Relaxed point defects in Ag3BiSe4 (C2/m)

Each is one defect in a periodic cell, named by the atoms that it adds and removes. Nearby atoms may have rearranged, and its site needn't be the most stable one. Unless it was free, the lattice is the bulk crystal's, which may come from another functional.

One Se vacancy (Ag18Bi6Se23), relaxed in r2SCAN:
47
Lattice="5.4019 4.0344 8.3783 -5.6303 4.0344 8.3524 -5.5161 -12.1031 -0.013" pbc="T T T"
Ag -2.82 -5.973 2.011
Ag -2.775 -1.955 2.15
Se -5.395 -10.103 2.166
Se -0.105 -1.84 2.256
Se -2.916 -4.029 3.75
Bi -5.602 -8.031 4.191
Ag -5.591 -4.061 4.216
Bi -0.036 -3.997 4.197
Ag -0.088 0.062 4.186
Se -2.732 -8.11 4.554
Se -3.066 0.11 4.622
Se -0.207 -1.954 6.223
Se -0.097 1.913 6.19
Ag -8.354 -6.05 6.297
Ag -2.853 -6.124 6.253
Se -5.779 -5.952 6.289
Se -5.608 -1.999 6.344
Ag -2.914 -1.998 6.295
Ag 2.612 2.111 6.309
Ag -2.914 1.996 6.443
Se -2.976 -4.119 7.898
Se 2.497 0.098 7.894
Bi -5.648 -8.022 8.43
Ag -0.165 -7.962 8.383
Ag -5.611 -4.068 8.388
Bi -0.125 -4.026 8.35
Bi -5.631 0.026 8.367
Ag -0.144 0.056 8.398
Se -3.01 3.729 8.416
Se -8.299 -3.775 8.526
Se -2.796 -0.218 8.696
Se 2.727 4.111 8.884
Ag -8.433 -5.86 10.355
Se -5.664 -2.086 10.413
Ag -2.928 -2.101 10.444
Se -0.196 -1.928 10.446
Ag -2.905 2.034 10.416
Se -5.833 -6.039 10.456
Se -0.045 2.034 10.508
Ag -2.892 -5.991 10.558
Se -3.061 -3.966 12.232
Ag -5.712 -3.986 12.558
Se -2.81 0.602 12.582
Bi -0.366 4.07 12.61
Ag -3.007 2.122 14.633
Se -5.527 -2.038 14.671
Se -0.327 6.172 14.682
